Relaxed structures from a DFT study of interstitial C at the coincidence interface of Pnma NiSi(010) with Ta-terminated WC-type TaN(0001)

They can include metastable forms and reference structures, such as a clean host or a free molecule. Learned potentials proposed many of the starting structures, and made any amorphous part.

A slab (CN57Ni72Si72Ta76), relaxed in r2SCAN with the first 58 atoms held:
278
Lattice="5.1101 5.5699 0 -15.3303 11.1397 0 0 0 34.4" pbc="T T F"
N -0.074 0.085 13.691
N -1.903 2.437 13.698
N 1.021 2.714 13.693
N -3.801 4.75 13.738
N -0.84 5.051 13.725
N 2.139 5.364 13.677
N 0.242 7.666 13.691
N -10.554 9.184 13.733
N -7.588 9.476 13.725
N -4.634 9.766 13.745
N -12.416 11.509 13.699
N -9.488 11.824 13.68
N -6.497 12.125 13.7
N -11.359 14.149 13.678
N -8.415 14.457 13.674
N -8.675 6.841 13.757
N -5.695 7.109 13.754
N -2.747 7.384 13.77
N -1.7 10.045 13.775
Ta 0.819 4.392 15.137
Ta 1.862 7.042 15.098
Ta -7.904 11.197 15.1
Ta -12.706 13.131 15.128
Ta -9.766 13.466 15.105
Ta -6.839 13.784 15.136
Ta -0.34 1.745 15.156
Ta -2.147 4.115 15.248
Ta 3.726 4.629 15.182
Ta -7.13 6.185 15.24
Ta -4.139 6.348 15.224
Ta -1.116 6.737 15.195
Ta -8.928 8.512 15.241
Ta -5.986 8.781 15.188
Ta -3.072 9.076 15.245
Ta -0.087 9.301 15.15
Ta -13.846 10.562 15.159
Ta -10.824 10.837 15.226
Ta -4.951 11.445 15.183
Si 2.403 5.701 17.246
Ni -6.505 12.171 17.19
Ni 1.123 1.718 17.268
Si -0.159 3.743 17.339
Ni 0.737 7.537 17.307
Si -10.601 8.76 17.346
Si -7.922 10.109 17.319
Si -12.514 11.301 17.301
Si -9.82 14.911 17.269
Ni -1.857 2.303 17.388
Si -2.525 5.937 17.367
Si -5.017 9.732 17.426
Si -2.6 10.581 17.409
Ni -8.991 12.522 17.361
Ni -11.563 13.456 17.361
Si -5.064 4.278 17.529
Ni -9.11 6.964 17.486
Ni -4.237 7.472 17.526
Ni -6.747 7.99 17.485
Ni -1.676 8.162 17.463
Ta -0.317 1.745 6.503
Ta -5.16 3.797 6.535
Ta -2.203 4.093 6.522
Ta 0.757 4.385 6.508
Ta 3.72 4.674 6.5
Ta -7.036 6.136 6.544
Ta -4.082 6.434 6.542
Ta -1.127 6.73 6.529
Ta 1.832 7.024 6.513
Ta -8.913 8.476 6.529
Ta -5.958 8.771 6.54
Ta -3.004 9.069 6.544
Ta -13.758 10.533 6.501
Ta -10.796 10.822 6.509
Ta -7.837 11.114 6.519
Ta -4.88 11.408 6.534
Ta -12.685 13.173 6.5
Ta -9.722 13.462 6.502
Ta -6.761 13.753 6.514
N -0.049 0.083 7.968
N -1.935 2.432 7.981
N 1.026 2.723 7.971
N -3.819 4.775 8.005
N -0.861 5.069 7.99
N 2.1 5.362 7.974
N -8.652 6.82 8.007
N -5.698 7.114 8.014
N -2.743 7.412 8.011
N 0.214 7.707 7.996
N -10.532 9.165 7.986
N -7.575 9.456 7.998
N -4.62 9.752 8.011
N -1.666 10.049 8.014
N -12.418 11.513 7.97
N -9.458 11.803 7.977
N -6.498 12.096 7.99
N -11.344 14.153 7.967
N -8.382 14.444 7.972
Ta -0.329 1.746 9.38
Ta -5.173 3.797 9.415
Ta -2.214 4.092 9.402
Ta 0.745 4.385 9.384
Ta 3.705 4.677 9.376
Ta -7.054 6.139 9.427
Ta -4.097 6.434 9.424
Ta -1.139 6.729 9.409
Ta 1.821 7.023 9.388
Ta -8.934 8.484 9.41
Ta -5.977 8.777 9.42
Ta -3.021 9.071 9.427
Ta -13.776 10.539 9.378
Ta -10.817 10.83 9.387
Ta -7.858 11.123 9.395
Ta -4.899 11.416 9.414
Ta -12.701 13.177 9.376
Ta -9.742 13.469 9.376
Ta -6.782 13.762 9.39
N -0.055 0.083 10.824
N -1.933 2.433 10.835
N 1.021 2.723 10.825
N 2.099 5.359 10.825
N -10.544 9.173 10.845
N -12.426 11.514 10.828
N -9.472 11.806 10.831
N -6.507 12.104 10.843
N -11.352 14.155 10.82
N -8.393 14.45 10.824
N -3.821 4.771 10.867
N -0.863 5.066 10.85
N -8.66 6.827 10.871
N -5.705 7.114 10.878
N -2.748 7.409 10.877
N 0.211 7.704 10.85
N -7.586 9.46 10.856
N -4.627 9.754 10.872
N -1.673 10.048 10.881
Ta -0.326 1.746 12.269
Ta -5.168 3.787 12.303
Ta -2.205 4.087 12.304
Ta 0.754 4.381 12.273
Ta 3.706 4.676 12.266
Ta -7.055 6.138 12.331
Ta -4.094 6.426 12.326
Ta -1.135 6.72 12.303
Ta 1.832 7.02 12.264
Ta -8.935 8.492 12.311
Ta -5.978 8.777 12.313
Ta -3.019 9.066 12.332
Ta -13.778 10.54 12.269
Ta -10.822 10.831 12.289
Ta -7.862 11.127 12.272
Ta -4.901 11.421 12.305
Ta -12.703 13.176 12.261
Ta -9.748 13.473 12.253
Ta -6.785 13.772 12.279
Si -0.546 1.058 18.813
Ni 3.727 4.476 18.807
Si 2.021 2.972 18.881
Ni -14.128 10.658 18.913
Si -7.933 13.867 18.863
Si -3.298 3.02 19.018
Ni -1.586 4.527 19.006
Ni 0.969 5.106 18.96
Si -0.666 6.728 18.994
Ni -11.554 10.019 19.03
Si -10.637 12.155 18.981
Ni -4.052 5.27 19.213
Si -5.767 6.762 19.154
Si -8.237 8.358 19.186
Si -3.156 8.529 19.219
Ni -6.534 10.006 19.182
Si -5.617 12.193 19.238
Ni -1.454 10.076 19.286
Ni -9.002 10.619 19.257
Ni -3.974 10.688 19.318
Ni -1.577 2.324 20.532
Si 2.677 5.696 20.521
Ni -11.699 13.514 20.543
Ni 1.033 1.66 20.557
Si 0.101 3.832 20.612
Si -12.574 11.321 20.616
Si -10.007 15.011 20.559
Ni 0.98 7.239 20.689
Ni -9.126 12.833 20.684
Si -4.963 3.874 20.848
Si -2.407 5.765 20.782
Ni -1.546 7.932 20.824
Si -10.062 9.39 20.777
Si -7.455 11.287 20.834
Ni -6.625 13.483 20.811
Si -7.494 5.743 20.932
Ni -9.192 7.22 20.925
Ni -4.106 7.254 20.882
Ni -6.647 7.916 20.931
Si -4.979 9.432 20.911
Si -0.591 1.074 22.208
Si 1.998 2.93 22.215
Ni 3.669 4.458 22.211
Si -3.122 2.914 22.341
Ni 1.101 5.112 22.276
Ni -14.213 10.736 22.262
Si -10.787 12.273 22.286
Ni -1.443 4.438 22.351
Si -0.574 6.635 22.429
Ni -11.662 10.069 22.366
Ni -9.115 10.736 22.386
Si -8.24 14.137 22.354
Ni -3.991 5.112 22.505
Si -3.122 8.5 22.545
Si -8.239 8.552 22.532
Si -5.703 12.206 22.523
Si -5.67 6.626 22.563
Ni -6.549 10.031 22.564
Ni -1.432 10.007 22.555
Ni -4.001 10.686 22.587
Ni 1.023 1.687 23.91
Ni -1.506 2.314 23.917
Si 2.698 5.642 23.938
Ni -11.774 13.538 23.932
Si -10.086 15.062 23.944
Si 0.178 3.835 23.966
Ni 1.06 7.199 24.026
Si -12.595 11.368 23.975
Ni -9.208 12.886 23.988
Si -2.371 5.707 24.107
Ni -9.215 7.263 24.128
Si -10.116 9.486 24.068
Si -7.559 11.346 24.146
Ni -6.671 13.534 24.123
Si -4.942 3.855 24.215
Si -7.474 5.719 24.245
Ni -4.066 7.203 24.206
Ni -6.637 7.896 24.217
Ni -1.489 7.889 24.172
Si -4.962 9.393 24.243
Si -0.637 0.994 25.509
Ni -14.183 10.762 25.55
Si -2.955 2.867 25.618
Ni 3.62 4.396 25.61
Ni -1.337 4.452 25.645
Ni 1.147 5.015 25.635
Si -8.33 8.643 25.72
Ni -11.707 10.194 25.73
Ni -3.966 10.746 25.742
Ni -9.172 10.773 25.672
Si -10.702 12.469 25.668
Si -8.285 14.2 25.69
Si 1.937 2.769 25.782
Si -0.435 6.601 25.813
Si -3.112 8.544 25.819
Ni -6.602 10.072 25.789
Si -5.727 12.215 25.796
Ni -3.956 5.063 25.908
Si -5.692 6.605 25.947
Ni -1.378 10.018 25.984
Ni 1.422 7.039 27.234
Ni 0.732 1.367 27.299
Ni -9.339 7.516 27.289
Ni -1.475 7.847 27.336
Si -12.514 11.649 27.334
Ni -6.837 13.459 27.325
Si 0.054 3.624 27.42
Si -2.299 5.8 27.43
Ni -4.069 7.244 27.377
Ni -6.798 7.983 27.352
Ni -11.57 13.788 27.357
Si -4.757 3.526 27.463
Si -7.729 5.993 27.509
Si -10.249 9.491 27.451
Si -10.313 15.85 27.508
Si 2.323 4.802 27.635
Si -7.825 11.309 27.584
Ni -2.428 3.6 27.726
Si -1.494 1.482 27.846
Ni -5.28 11.111 27.843
Ni -10.219 11.683 27.77
Ni -3.146 9.513 27.888
Si -9.165 13.682 27.905
C -6.738 9.857 27.952
Si -5.17 8.983 28.491

A slab (CN57Ni72Si72Ta76), relaxed in r2SCAN with the first 58 atoms held:
278
Lattice="5.1101 5.5699 0 -15.3303 11.1397 0 0 0 34.4" pbc="T T F"
N -0.074 0.085 13.691
N -1.903 2.437 13.698
N 1.021 2.714 13.693
N -3.801 4.75 13.738
N -0.84 5.051 13.725
N 2.139 5.364 13.677
N 0.242 7.666 13.691
N -10.554 9.184 13.733
N -7.588 9.476 13.725
N -4.634 9.766 13.745
N -12.416 11.509 13.699
N -9.488 11.824 13.68
N -6.497 12.125 13.7
N -11.359 14.149 13.678
N -8.415 14.457 13.674
N -8.675 6.841 13.757
N -5.695 7.109 13.754
N -2.747 7.384 13.77
N -1.7 10.045 13.775
Ta 0.819 4.392 15.137
Ta 1.862 7.042 15.098
Ta -7.904 11.197 15.1
Ta -12.706 13.131 15.128
Ta -9.766 13.466 15.105
Ta -6.839 13.784 15.136
Ta -0.34 1.745 15.156
Ta -2.147 4.115 15.248
Ta 3.726 4.629 15.182
Ta -7.13 6.185 15.24
Ta -4.139 6.348 15.224
Ta -1.116 6.737 15.195
Ta -8.928 8.512 15.241
Ta -5.986 8.781 15.188
Ta -3.072 9.076 15.245
Ta -0.087 9.301 15.15
Ta -13.846 10.562 15.159
Ta -10.824 10.837 15.226
Ta -4.951 11.445 15.183
Si 2.403 5.701 17.246
Ni -6.505 12.171 17.19
Ni 1.123 1.718 17.268
Si -0.159 3.743 17.339
Ni 0.737 7.537 17.307
Si -10.601 8.76 17.346
Si -7.922 10.109 17.319
Si -12.514 11.301 17.301
Si -9.82 14.911 17.269
Ni -1.857 2.303 17.388
Si -2.525 5.937 17.367
Si -5.017 9.732 17.426
Si -2.6 10.581 17.409
Ni -8.991 12.522 17.361
Ni -11.563 13.456 17.361
Si -5.064 4.278 17.529
Ni -9.11 6.964 17.486
Ni -4.237 7.472 17.526
Ni -6.747 7.99 17.485
Ni -1.676 8.162 17.463
Ta -0.317 1.745 6.504
Ta -5.16 3.797 6.535
Ta -2.203 4.093 6.522
Ta 0.757 4.385 6.508
Ta 3.72 4.674 6.5
Ta -7.036 6.136 6.544
Ta -4.082 6.434 6.542
Ta -1.127 6.73 6.529
Ta 1.832 7.024 6.513
Ta -8.913 8.476 6.529
Ta -5.958 8.771 6.54
Ta -3.004 9.069 6.544
Ta -13.758 10.533 6.501
Ta -10.797 10.822 6.51
Ta -7.837 11.114 6.519
Ta -4.88 11.408 6.535
Ta -12.685 13.173 6.5
Ta -9.722 13.462 6.502
Ta -6.761 13.753 6.514
N -0.049 0.083 7.969
N -1.935 2.432 7.981
N 1.026 2.723 7.971
N -3.819 4.775 8.005
N -0.861 5.069 7.99
N 2.1 5.362 7.974
N -8.652 6.82 8.007
N -5.698 7.114 8.014
N -2.743 7.412 8.011
N 0.214 7.707 7.996
N -10.532 9.165 7.986
N -7.575 9.456 7.999
N -4.619 9.752 8.011
N -1.666 10.049 8.014
N -12.418 11.513 7.971
N -9.458 11.803 7.977
N -6.498 12.096 7.99
N -11.344 14.153 7.967
N -8.382 14.444 7.972
Ta -0.329 1.746 9.38
Ta -5.173 3.797 9.415
Ta -2.214 4.091 9.402
Ta 0.746 4.385 9.385
Ta 3.705 4.677 9.376
Ta -7.054 6.139 9.427
Ta -4.097 6.434 9.424
Ta -1.139 6.729 9.409
Ta 1.821 7.023 9.388
Ta -8.934 8.484 9.41
Ta -5.976 8.777 9.421
Ta -3.021 9.071 9.427
Ta -13.776 10.539 9.378
Ta -10.817 10.83 9.388
Ta -7.858 11.123 9.395
Ta -4.899 11.416 9.414
Ta -12.701 13.177 9.376
Ta -9.742 13.469 9.377
Ta -6.782 13.762 9.39
N -0.055 0.083 10.825
N -1.933 2.433 10.835
N 1.021 2.723 10.825
N 2.099 5.359 10.825
N -10.544 9.173 10.845
N -12.426 11.514 10.828
N -9.472 11.806 10.831
N -6.507 12.104 10.843
N -11.352 14.155 10.82
N -8.393 14.45 10.824
N -3.821 4.771 10.867
N -0.863 5.066 10.851
N -8.66 6.827 10.871
N -5.705 7.114 10.878
N -2.748 7.409 10.877
N 0.211 7.704 10.851
N -7.586 9.46 10.856
N -4.627 9.754 10.873
N -1.673 10.048 10.881
Ta -0.326 1.746 12.269
Ta -5.168 3.787 12.303
Ta -2.205 4.087 12.304
Ta 0.755 4.381 12.273
Ta 3.706 4.676 12.267
Ta -7.055 6.138 12.331
Ta -4.094 6.426 12.326
Ta -1.135 6.72 12.303
Ta 1.833 7.02 12.264
Ta -8.935 8.492 12.311
Ta -5.978 8.777 12.313
Ta -3.019 9.066 12.332
Ta -13.778 10.54 12.27
Ta -10.822 10.831 12.289
Ta -7.861 11.127 12.272
Ta -4.901 11.421 12.305
Ta -12.703 13.177 12.261
Ta -9.748 13.473 12.254
Ta -6.784 13.772 12.279
Si -0.548 1.05 18.809
Ni 3.72 4.47 18.812
Si 2.018 2.958 18.888
Ni -14.135 10.648 18.92
Si -7.986 13.882 18.894
Si -3.295 3.019 19.015
Ni -1.583 4.526 19.005
Ni 0.972 5.096 18.96
Si -0.657 6.724 18.988
Ni -11.57 10.012 19.036
Si -10.652 12.15 18.985
Ni -4.049 5.274 19.212
Si -5.76 6.77 19.153
Si -8.239 8.369 19.179
Si -3.158 8.542 19.213
Ni -6.54 10.022 19.179
Si -5.623 12.208 19.245
Ni -1.449 10.082 19.284
Ni -9.014 10.619 19.256
Ni -3.973 10.705 19.317
Ni -1.578 2.311 20.528
Si 2.674 5.674 20.533
Ni 1.019 1.641 20.566
Si 0.104 3.82 20.61
Si -12.599 11.298 20.634
Ni -11.716 13.497 20.556
Si -10.027 15.003 20.572
Ni 0.988 7.235 20.685
Ni -9.157 12.822 20.7
Si -4.955 3.875 20.84
Si -2.4 5.78 20.769
Ni -1.538 7.94 20.814
Si -10.078 9.4 20.784
Si -7.47 11.294 20.835
Ni -6.644 13.491 20.828
Si -7.474 5.769 20.918
Ni -9.183 7.236 20.917
Ni -4.101 7.271 20.881
Ni -6.639 7.939 20.922
Si -4.975 9.449 20.901
Si -0.612 1.046 22.208
Si 1.987 2.904 22.225
Ni 3.657 4.433 22.244
Si -3.107 2.913 22.33
Ni -1.441 4.434 22.326
Ni 1.106 5.09 22.289
Ni -14.248 10.699 22.303
Si -10.837 12.259 22.319
Si -0.554 6.63 22.405
Ni -11.704 10.06 22.379
Ni -9.132 10.749 22.388
Si -8.303 14.117 22.38
Ni -3.98 5.135 22.474
Si -3.108 8.538 22.518
Si -8.219 8.566 22.526
Ni -1.417 10.04 22.548
Si -5.678 12.202 22.495
Si -5.663 6.658 22.567
Ni -6.534 10.044 22.564
Ni -3.977 10.712 22.565
Ni 0.973 1.649 23.904
Ni -1.512 2.271 23.934
Si 0.139 3.813 23.952
Si 2.709 5.62 23.974
Ni 1.075 7.208 24.008
Ni -11.839 13.494 23.973
Ni -6.648 13.559 24.015
Si -2.351 5.727 24.07
Ni -9.174 7.279 24.136
Ni -1.461 7.92 24.117
Si -10.095 9.505 24.05
Si -12.726 11.274 24.057
Si -7.561 11.373 24.122
Ni -9.275 12.858 24.054
Si -10.135 15.035 24.052
Si -4.893 3.87 24.174
Ni -4.027 7.247 24.176
Ni -6.618 7.927 24.241
Si -7.485 5.731 24.262
Si -4.941 9.447 24.255
Si -0.602 0.914 25.545
Si -2.963 2.899 25.599
Ni -1.343 4.477 25.635
Ni 1.11 5.041 25.567
Si 1.813 2.795 25.738
Ni 3.553 4.352 25.703
Si -8.338 8.72 25.733
Ni -11.676 10.091 25.652
Ni -9.179 10.834 25.684
Si -10.914 12.304 25.672
Si -5.711 12.284 25.708
Si -8.173 13.99 25.686
Si -0.445 6.627 25.755
Si -3.023 8.584 25.772
Ni -6.603 10.129 25.775
Ni -3.889 5.096 25.865
Si -5.597 6.598 25.873
Ni -1.306 10.037 25.918
Ni -14.271 10.493 25.906
Ni -4.015 10.776 25.871
Ni -6.741 8.004 27.138
Ni 1.335 7.129 27.216
Ni 0.721 1.416 27.311
Ni -3.989 7.303 27.286
Ni -9.281 7.48 27.286
Ni -1.384 7.854 27.331
Ni -11.909 13.528 27.301
Ni -6.624 13.639 27.287
Si 0.004 3.636 27.429
Si -2.254 5.844 27.441
Si -4.751 3.633 27.484
Si -7.562 6.026 27.501
Si -10.047 9.592 27.54
Si -7.988 11.722 27.511
Si 2.079 4.972 27.631
Si -5.081 9.327 27.57
Si -12.65 11.191 27.606
C -8.128 14.901 27.56
Ni -2.456 3.675 27.717
Si -1.559 1.615 27.812
Si 4.497 4.903 27.789
Ni -5.839 11.355 27.797
Ni -10.238 11.811 27.825
Ni -2.943 9.547 27.868
Si -9.697 14.015 28.169

A slab (CN57Ni72Si72Ta76), relaxed in r2SCAN with the first 58 atoms held:
278
Lattice="5.1101 5.5699 0 -15.3303 11.1397 0 0 0 34.4" pbc="T T F"
N -0.074 0.085 13.691
N -1.903 2.437 13.698
N 1.021 2.714 13.693
N -3.801 4.75 13.738
N -0.84 5.051 13.725
N 2.139 5.364 13.677
N 0.242 7.666 13.691
N -10.554 9.184 13.733
N -7.588 9.476 13.725
N -4.634 9.766 13.745
N -12.416 11.509 13.699
N -9.488 11.824 13.68
N -6.497 12.125 13.7
N -11.359 14.149 13.678
N -8.415 14.457 13.674
N -8.675 6.841 13.757
N -5.695 7.109 13.754
N -2.747 7.384 13.77
N -1.7 10.045 13.775
Ta 0.819 4.392 15.137
Ta 1.862 7.042 15.098
Ta -7.904 11.197 15.1
Ta -12.706 13.131 15.128
Ta -9.766 13.466 15.105
Ta -6.839 13.784 15.136
Ta -0.34 1.745 15.156
Ta -2.147 4.115 15.248
Ta 3.726 4.629 15.182
Ta -7.13 6.185 15.24
Ta -4.139 6.348 15.224
Ta -1.116 6.737 15.195
Ta -8.928 8.512 15.241
Ta -5.986 8.781 15.188
Ta -3.072 9.076 15.245
Ta -0.087 9.301 15.15
Ta -13.846 10.562 15.159
Ta -10.824 10.837 15.226
Ta -4.951 11.445 15.183
Si 2.403 5.701 17.246
Ni -6.505 12.171 17.19
Ni 1.123 1.718 17.268
Si -0.159 3.743 17.339
Ni 0.737 7.537 17.307
Si -10.601 8.76 17.346
Si -7.922 10.109 17.319
Si -12.514 11.301 17.301
Si -9.82 14.911 17.269
Ni -1.857 2.303 17.388
Si -2.525 5.937 17.367
Si -5.017 9.732 17.426
Si -2.6 10.581 17.409
Ni -8.991 12.522 17.361
Ni -11.563 13.456 17.361
Si -5.064 4.278 17.529
Ni -9.11 6.964 17.486
Ni -4.237 7.472 17.526
Ni -6.747 7.99 17.485
Ni -1.676 8.162 17.463
Ta -0.317 1.745 6.504
Ta -5.16 3.797 6.535
Ta -2.203 4.093 6.522
Ta 0.757 4.385 6.508
Ta 3.72 4.674 6.5
Ta -7.036 6.135 6.544
Ta -4.082 6.434 6.542
Ta -1.127 6.73 6.529
Ta 1.832 7.024 6.513
Ta -8.913 8.476 6.529
Ta -5.958 8.771 6.54
Ta -3.004 9.069 6.544
Ta -13.758 10.533 6.501
Ta -10.796 10.822 6.509
Ta -7.837 11.113 6.519
Ta -4.88 11.408 6.535
Ta -12.685 13.173 6.5
Ta -9.722 13.462 6.502
Ta -6.761 13.753 6.514
N -0.048 0.083 7.969
N -1.935 2.432 7.981
N 1.026 2.723 7.971
N -3.819 4.775 8.005
N -0.861 5.069 7.99
N 2.1 5.362 7.974
N -8.652 6.82 8.007
N -5.698 7.114 8.014
N -2.743 7.412 8.011
N 0.214 7.707 7.996
N -10.532 9.165 7.986
N -7.575 9.456 7.999
N -4.619 9.752 8.011
N -1.666 10.049 8.014
N -12.418 11.513 7.971
N -9.458 11.803 7.977
N -6.498 12.096 7.99
N -11.344 14.153 7.967
N -8.382 14.444 7.972
Ta -0.329 1.746 9.38
Ta -5.173 3.797 9.415
Ta -2.214 4.091 9.402
Ta 0.746 4.385 9.385
Ta 3.705 4.677 9.376
Ta -7.054 6.139 9.427
Ta -4.097 6.434 9.424
Ta -1.139 6.729 9.409
Ta 1.821 7.023 9.388
Ta -8.934 8.484 9.41
Ta -5.976 8.777 9.421
Ta -3.021 9.071 9.427
Ta -13.776 10.539 9.378
Ta -10.817 10.83 9.388
Ta -7.858 11.123 9.395
Ta -4.899 11.416 9.414
Ta -12.701 13.177 9.376
Ta -9.742 13.469 9.376
Ta -6.782 13.762 9.39
N -0.055 0.083 10.825
N -1.933 2.433 10.835
N 1.022 2.723 10.825
N 2.099 5.359 10.825
N -10.544 9.173 10.845
N -12.426 11.514 10.828
N -9.472 11.806 10.831
N -6.507 12.104 10.843
N -11.352 14.155 10.82
N -8.392 14.45 10.824
N -3.821 4.771 10.867
N -0.863 5.066 10.851
N -8.66 6.827 10.871
N -5.705 7.114 10.878
N -2.748 7.409 10.877
N 0.211 7.704 10.851
N -7.586 9.46 10.856
N -4.627 9.754 10.873
N -1.673 10.047 10.881
Ta -0.326 1.746 12.269
Ta -5.168 3.787 12.303
Ta -2.205 4.087 12.304
Ta 0.755 4.381 12.273
Ta 3.706 4.676 12.266
Ta -7.055 6.138 12.331
Ta -4.094 6.426 12.326
Ta -1.135 6.72 12.303
Ta 1.833 7.02 12.264
Ta -8.935 8.492 12.311
Ta -5.978 8.777 12.313
Ta -3.019 9.065 12.332
Ta -13.778 10.54 12.27
Ta -10.822 10.831 12.289
Ta -7.861 11.127 12.272
Ta -4.901 11.421 12.305
Ta -12.703 13.176 12.261
Ta -9.748 13.473 12.254
Ta -6.784 13.772 12.279
Si -0.545 1.051 18.803
Ni 3.731 4.472 18.799
Si 2.02 2.976 18.875
Ni -14.125 10.656 18.909
Si -7.914 13.854 18.858
Si -3.302 3.028 19.012
Ni -1.589 4.531 19.005
Ni 0.965 5.109 18.954
Si -0.671 6.732 18.992
Ni -11.548 10.018 19.028
Si -10.63 12.15 18.977
Ni -4.059 5.279 19.214
Si -5.772 6.775 19.165
Si -8.233 8.354 19.188
Si -3.161 8.532 19.221
Ni -6.533 10.005 19.184
Si -5.62 12.19 19.241
Ni -1.458 10.082 19.285
Ni -8.997 10.614 19.26
Ni -3.976 10.69 19.327
Ni 1.034 1.655 20.543
Ni -1.58 2.322 20.516
Si 2.676 5.696 20.508
Ni -11.695 13.509 20.529
Si -10.003 15.006 20.548
Si 0.102 3.825 20.598
Si -12.571 11.316 20.61
Ni 0.976 7.243 20.676
Ni -9.121 12.825 20.688
Si -4.973 3.882 20.846
Si -2.412 5.775 20.777
Ni -1.551 7.94 20.825
Si -10.056 9.387 20.782
Ni -6.62 13.475 20.817
Si -7.489 5.745 20.941
Ni -9.191 7.22 20.927
Ni -4.113 7.264 20.895
Si -4.994 9.443 20.924
Si -7.453 11.272 20.852
Ni -6.652 7.92 20.952
Si -0.593 1.066 22.185
Si 1.998 2.925 22.196
Ni 3.67 4.451 22.19
Ni -14.21 10.738 22.248
Si -3.122 2.917 22.32
Ni -1.443 4.434 22.33
Ni 1.101 5.106 22.255
Si -10.79 12.268 22.279
Si -8.242 14.145 22.344
Si -0.572 6.628 22.409
Ni -11.663 10.066 22.363
Ni -9.116 10.727 22.41
Ni -3.991 5.124 22.492
Si -3.121 8.516 22.545
Si -5.699 12.217 22.539
Si -5.678 6.633 22.585
Si -8.244 8.534 22.561
Ni -6.55 10.036 22.607
Ni -1.435 10.021 22.582
Ni -4.001 10.696 22.591
Ni 1.022 1.675 23.884
Ni -1.508 2.304 23.891
Si 0.173 3.822 23.94
Si 2.696 5.629 23.914
Ni -11.782 13.543 23.911
Si -10.093 15.074 23.93
Ni 1.065 7.186 23.999
Si -12.585 11.361 23.981
Ni -9.218 12.908 23.974
Si -2.362 5.704 24.089
Si -10.135 9.487 24.083
Ni -6.681 13.553 24.134
Si -4.889 3.832 24.185
Ni -9.23 7.238 24.194
Ni -4.047 7.223 24.208
Ni -1.473 7.888 24.152
Si -7.58 11.37 24.162
Si -7.516 5.702 24.297
Ni -6.629 7.892 24.258
Si -4.945 9.423 24.277
Si -0.652 0.985 25.479
Ni -14.188 10.767 25.547
Si -2.944 2.83 25.611
Ni -1.34 4.434 25.623
Ni 3.608 4.395 25.586
Ni 1.144 4.992 25.604
Ni -9.198 10.78 25.649
Si -8.331 8.673 25.703
Si -10.722 12.491 25.651
Si -8.308 14.217 25.689
Si 1.921 2.754 25.77
Si -0.428 6.571 25.772
Si -3.048 8.533 25.815
Ni -6.598 10.084 25.789
Ni -11.7 10.234 25.779
Si -5.79 12.289 25.837
Ni -3.903 5.03 25.899
Si -5.617 6.574 25.919
Ni -1.31 9.963 25.912
Ni -4.074 10.751 25.936
Ni 1.403 7.01 27.219
Ni 0.661 1.354 27.284
Ni -4.007 7.252 27.338
Ni -1.39 7.782 27.347
Ni -6.826 7.962 27.322
Si -12.589 11.717 27.32
Ni -6.844 13.662 27.319
Si 0.035 3.613 27.401
Si -7.482 5.864 27.447
Ni -9.226 7.347 27.377
Ni -11.582 13.834 27.353
Si -4.719 3.512 27.489
Si -2.27 5.766 27.45
Si -10.311 15.826 27.489
Si 2.299 4.766 27.623
Si -10.255 9.476 27.562
Ni -2.414 3.568 27.717
Si -5.119 9.334 27.653
Ni -10.334 11.691 27.742
Si -1.534 1.439 27.848
Si -8.113 10.832 27.804
C -8.405 8.958 27.877
Ni -2.966 9.447 27.917
Ni -5.973 11.377 27.869
Si -9.191 13.634 27.904
